Relaxed point defects in YGe (Cmcm)

Each is one defect in a periodic cell, named by the atoms that it adds and removes. Nearby atoms may have rearranged, and its site needn't be the most stable one. Unless it was free, the lattice is the bulk crystal's, which may come from another functional.

One interstitial N atom (Ge24NY24), relaxed in r2SCAN with the lattice free:
49
Lattice="0 10.7784 0 -6.4369 -5.3892 -7.9139 -6.4369 5.3892 7.9139" pbc="T T T"
Y -6.447 -3.856 -6.918
Ge -6.436 -0.878 -6.929
Y -8.581 -1.479 -4.949
Y -4.223 -1.525 -4.949
Ge -6.437 0.916 -4.949
Y -6.473 3.898 -4.949
Ge -4.389 6.15 -4.949
Ge -8.581 6.39 -4.949
Ge -6.436 -0.878 -2.968
Y -8.581 1.517 -2.975
Y -4.308 1.508 -2.959
Ge -4.311 4.472 -2.958
Y -6.447 6.922 -2.979
Ge -8.581 4.51 -2.949
Ge -2.144 0.984 -0.96
Y -10.717 3.928 -0.968
Y -6.446 3.928 -0.968
Y -2.144 3.978 -1.01
Ge -8.581 6.373 -1.023
Ge -4.28 6.351 -1.038
Y -4.28 9.317 -1.015
Y -8.581 9.368 -0.973
Ge -10.717 0.962 -0.945
Ge -6.445 0.962 -0.945
Ge -8.581 4.66 0.909
Y -4.278 1.533 0.996
Ge -4.289 4.512 0.985
Y -10.745 6.897 0.976
Y -6.418 6.897 0.976
Y -2.144 6.907 0.992
Ge -10.747 9.862 0.975
Ge -6.415 9.861 0.975
Ge -2.144 9.899 0.966
Y -8.581 1.611 1.181
N -8.581 3.031 2.965
Y -6.503 3.864 2.965
Ge -4.288 6.305 2.965
Ge -8.581 6.394 2.965
Y -8.581 9.305 2.965
Y -4.253 9.287 2.965
Ge -6.336 11.539 2.965
Y -8.581 12.39 4.75
Ge -4.289 4.512 4.945
Y -4.278 12.311 4.935
Ge -8.581 4.66 5.022
Y -6.418 6.897 4.955
Ge -6.415 9.862 4.956
Ge -6.445 11.74 6.876
Y -6.446 14.707 6.899
